Relaxed structures from a DFT study of CH3CC adsorbed on Ru/Si-terminated CsCl-type RuSi(110)

They can include metastable forms and reference structures, such as a clean host or a free molecule. Learned potentials proposed many of the starting structures, and made any amorphous part.

A slab (C3H3Ru32Si32), relaxed in rev-vdW-DF2 with the first 32 atoms held:
70
Lattice="10.1525 0 0 -3.3842 9.5719 0 0 0 25" pbc="T T F"
Ru 0.846 1.196 6
Si 3.384 1.196 6
Ru 5.922 1.196 6
Si 8.46 1.196 6
Si 0 3.59 6
Ru 2.538 3.59 6
Si 5.076 3.59 6
Ru 7.614 3.59 6
Ru -0.846 5.982 6
Si 1.692 5.982 6
Ru 4.23 5.982 6
Si 6.768 5.982 6
Si -1.692 8.375 6
Ru 0.846 8.375 6
Si 3.384 8.375 6
Ru 5.922 8.375 6
Si 0 0 8.072
Ru 2.538 0 8.072
Si 5.076 0 8.072
Ru 7.614 0 8.072
Ru -0.846 2.393 8.072
Si 1.692 2.393 8.072
Ru 4.23 2.393 8.072
Si 6.768 2.393 8.072
Si -1.692 4.786 8.072
Ru 0.846 4.786 8.072
Si 3.384 4.786 8.072
Ru 5.922 4.786 8.072
Ru -2.538 7.179 8.072
Si 0 7.179 8.072
Ru 2.538 7.179 8.072
Si 5.076 7.179 8.072
Ru 0.823 1.211 10.08
Ru 5.924 1.188 10.085
Ru 2.537 3.58 10.092
Ru 7.623 3.591 10.085
Ru 4.238 5.987 10.092
Ru 0.854 8.355 10.15
Ru 5.902 8.393 10.08
Si 3.386 1.202 10.163
Si 8.458 1.198 10.181
Si -0.004 3.581 10.179
Si 5.092 3.579 10.181
Ru -0.824 5.982 10.15
Si 1.697 5.978 10.178
Si 6.764 5.979 10.163
Si -1.73 8.403 10.167
Si 3.391 8.383 10.178
Ru 2.503 0.085 12.109
Ru -0.851 2.413 12.129
Ru 4.25 2.351 12.126
Ru 5.968 4.781 12.127
Ru 7.522 7.183 12.109
Ru 4.209 9.57 12.129
Si 10.141 0.007 12.239
Si 6.768 2.393 12.236
Si 3.502 4.703 12.184
Ru 0.987 4.768 12.189
Ru 2.601 7.052 12.189
Si 1.708 2.426 12.349
Si -1.642 4.814 12.265
Si 5.049 7.152 12.349
Si -0.252 7.356 12.296
Si 1.682 9.515 12.265
C 0.875 6.558 13.453
C 1.865 5.869 13.988
H 3.315 4.842 15.198
C 2.424 5.477 15.301
H 1.666 4.922 15.877
H 2.705 6.379 15.868

A slab (C3H3Ru32Si32), relaxed in rev-vdW-DF2 with the first 32 atoms held:
70
Lattice="10.1525 0 0 -3.3842 9.5719 0 0 0 25" pbc="T T F"
Ru 0.846 1.196 6
Si 3.384 1.196 6
Ru 5.922 1.196 6
Si 8.46 1.196 6
Si 0 3.59 6
Ru 2.538 3.59 6
Si 5.076 3.59 6
Ru 7.614 3.59 6
Ru -0.846 5.982 6
Si 1.692 5.982 6
Ru 4.23 5.982 6
Si 6.768 5.982 6
Si -1.692 8.375 6
Ru 0.846 8.375 6
Si 3.384 8.375 6
Ru 5.922 8.375 6
Si 0 0 8.072
Ru 2.538 0 8.072
Si 5.076 0 8.072
Ru 7.614 0 8.072
Ru -0.846 2.393 8.072
Si 1.692 2.393 8.072
Ru 4.23 2.393 8.072
Si 6.768 2.393 8.072
Si -1.692 4.786 8.072
Ru 0.846 4.786 8.072
Si 3.384 4.786 8.072
Ru 5.922 4.786 8.072
Ru -2.538 7.179 8.072
Si 0 7.179 8.072
Ru 2.538 7.179 8.072
Si 5.076 7.179 8.072
Ru 0.848 1.193 10.093
Ru 5.925 1.193 10.087
Ru 2.507 3.6 10.12
Ru 7.611 3.591 10.093
Ru -0.826 5.957 10.12
Ru 4.201 6.004 10.113
Ru 0.876 8.355 10.113
Ru 5.919 8.377 10.087
Si 3.389 1.196 10.179
Si 8.47 1.21 10.172
Si -0.015 3.568 10.152
Si 5.086 3.589 10.182
Si 1.698 5.99 10.209
Si 6.766 5.987 10.179
Si -1.696 8.384 10.182
Si 3.404 8.404 10.19
Ru 2.552 0.017 12.127
Ru 7.647 0.046 12.122
Ru -0.819 2.432 12.119
Ru 4.246 2.366 12.123
Ru 5.934 4.805 12.127
Ru 7.584 7.185 12.123
Si 3.444 4.716 12.197
Si -0.086 7.212 12.197
Ru 2.547 7.191 12.241
Si 0.032 0.015 12.278
Si 1.702 2.401 12.293
Si 6.772 2.429 12.278
Si -1.688 4.798 12.293
Ru 0.913 4.88 12.255
Si 5.067 7.203 12.27
Si 1.718 9.571 12.269
C 1.585 5.84 13.884
C 2.235 6.763 14.473
C 2.743 7.491 15.639
H 3.844 7.509 15.644
H 2.402 8.538 15.629
H 2.395 7.016 16.569
